Relaxed surfaces of KAlCdP2 (P2/m)

Miller indices refer to the conventional cell with roughly a = 7.3 Å, b = 4.1 Å, c = 8.2 Å, beta = 88.3°. A slab's termination, or an adsorbate's site, needn't be the most stable one. Unless it was free, the lattice is the bulk crystal's, which may come from another functional.

A (11-1) slab (8 Al, 8 Cd, 8 K and 16 P atoms), relaxed in r2SCAN:
40
Lattice="8.3676 0 0 -1.8734 8.7417 0 0 0 27.2226" pbc="T T F"
Cd 6.591 4.857 8.174
K 4.213 0.019 8.395
Al 2.17 4.994 8.403
P 4.274 5.962 8.45
K 6.449 8.7 8.448
P 0.255 6.306 8.649
P 2.318 2.734 8.696
P 6.21 2.468 8.943
Al 4.297 3.675 9.724
Cd 0.094 3.234 9.897
Cd 4.464 6.631 10.936
Al 0.181 6.44 11.09
P 2.211 7.487 11.789
P 6.621 7.719 11.844
K 2.211 1.446 11.969
K 6.289 1.443 12.016
P 4.166 4.028 12.125
P 0.268 4.263 12.198
Al 2.275 5.312 12.933
Cd 6.342 5.105 12.957
Al 6.522 7.936 14.29
Cd 2.454 8.143 14.266
P 2.034 0.243 15.024
P 6.504 0.478 15.097
K 4.381 3.063 15.206
K 0.091 3.06 15.254
P 2.176 5.529 15.378
P 6.585 5.761 15.433
Al 0.248 6.808 16.133
Cd 4.332 6.616 16.287
Cd 2.208 1.272 17.326
Al 6.373 0.831 17.498
P 4.46 2.038 18.28
P -0.016 1.772 18.527
P 0.173 6.941 18.574
K 2.347 4.548 18.775
K 6.456 4.487 18.827
P 4.522 7.285 18.773
Al -1.741 8.253 18.819
Cd 2.205 8.391 19.048

A (001) slab (8 Al, 8 Cd, 8 K and 16 P atoms), relaxed in r2SCAN:
40
Lattice="7.2869 0 0 0 8.2262 0 0 0 31.4321" pbc="T T F"
K 0.077 0.11 8.142
K 3.589 5.989 8.116
P 5.926 2.077 9.98
P 5.963 6.19 9.993
P 2.583 0 10.167
P 2.623 4.091 10.25
Cd 1.144 2.091 10.606
Cd 1.159 6.127 10.685
Al 4.888 0.035 10.818
Al 4.923 4.105 10.829
Al 2.52 8.225 12.641
Al 2.557 4.108 12.667
Cd 6.292 2.054 12.825
Cd 6.266 6.19 12.879
P 4.818 0.013 13.273
P 4.859 4.117 13.295
P 1.496 2.049 13.482
P 1.487 6.173 13.487
K 0.173 0.001 15.724
K 3.822 2.063 15.711
K 0.168 4.114 15.709
K 3.805 6.176 15.721
P 6.141 2.06 17.945
P 6.132 6.162 17.95
P 2.768 0.004 18.137
P 2.809 4.126 18.159
Cd 1.361 2.077 18.553
Cd 1.336 6.167 18.607
Al 5.108 4.112 18.791
Al 5.071 8.221 18.765
Al 2.74 4.149 20.614
Al 2.705 8.218 20.603
Cd 6.468 2.014 20.747
Cd 6.483 6.204 20.826
P 5.004 8.204 21.182
P 5.045 4.113 21.265
P 1.665 2.077 21.44
P 1.702 6.19 21.452
K 4.039 1.876 23.316
K 0.264 4.223 23.29

A (11-2) slab (8 Al, 8 Cd, 8 K and 16 P atoms), relaxed in r2SCAN with the first 14 atoms held:
40
Lattice="8.3676 0 0 -3.8952 10.7474 0 0 0 26.1396" pbc="T T F"
P 0.169 10.512 11.102
P -3.753 10.741 11.093
P 2.16 7.253 12.402
P -1.762 7.482 12.393
Al 0.237 8.726 12.784
Cd 4.337 8.536 12.894
K 0.14 4.831 13.07
K 4.324 4.831 13.07
Cd 4.311 1.126 13.245
Al 0.043 0.935 13.355
P 2.042 2.18 13.747
P 6.488 2.409 13.738
P 0.138 9.668 15.047
P 4.584 9.897 15.038
K 4.335 10.355 7.687
Cd 4.619 6.855 8.415
P 2.302 8.004 8.401
P -1.737 8.424 8.43
Al 0.183 7.115 8.577
P 0.325 5.007 9.491
P 4.215 4.792 9.841
Al 2.311 6.2 10.209
K 2.201 2.369 10.339
K 6.276 2.325 10.399
Cd -1.895 5.848 10.469
Cd 2.414 9.418 10.556
Al -1.828 9.274 10.71
Al 2.143 0.387 15.429
Cd 6.179 0.241 15.601
Cd 2.252 3.807 15.668
K 2.261 7.301 15.749
K -1.853 7.283 15.754
Al 6.39 3.483 15.919
P 4.478 4.863 16.352
P 0.01 4.72 16.569
Al 0.175 2.638 17.506
P 2.062 1.274 17.695
P 6.449 1.687 17.729
Cd 4.118 2.74 17.759
K 4.362 9.946 18.428

A (201) slab (8 Al, 8 Cd, 8 K and 16 P atoms), relaxed in r2SCAN:
40
Lattice="4.1131 0 0 0 17.3254 0 0 0 27.8065" pbc="T T F"
Cd 2.057 1.966 8.22
Al 0 10.539 8.466
P 2.057 11.783 8.502
K 2.057 5.744 8.633
K 0 14.406 8.597
P 0 3.158 8.906
P 0 8.308 8.897
P 2.057 16.942 9.157
Al 0 0.718 9.927
Cd 2.057 9.085 10.197
Cd 2.057 12.177 11.094
Al 0 3.417 11.287
P 2.057 4.604 11.867
P 0 13.192 12.211
K 2.057 15.82 12.169
P 0 1.164 12.258
K 0 7.159 12.293
P 2.057 9.791 12.645
Al 0 10.962 13.23
Cd 2.057 2.161 13.386
Cd 2.057 5.041 14.42
Al 0 13.565 14.576
P 2.057 14.736 15.162
K 0 0.043 15.514
P 0 6.038 15.548
K 2.057 8.708 15.637
P 0 11.336 15.595
P 2.057 2.598 15.94
Al 0 3.785 16.52
Cd 2.057 12.351 16.713
Cd 2.057 15.442 17.61
Al 0 6.484 17.879
P 2.057 7.585 18.65
P 0 4.045 18.9
P 0 16.22 18.909
K 2.057 1.458 19.174
K 0 10.122 19.21
P 2.057 12.745 19.305
Al 0 13.988 19.34
Cd 2.057 5.236 19.587
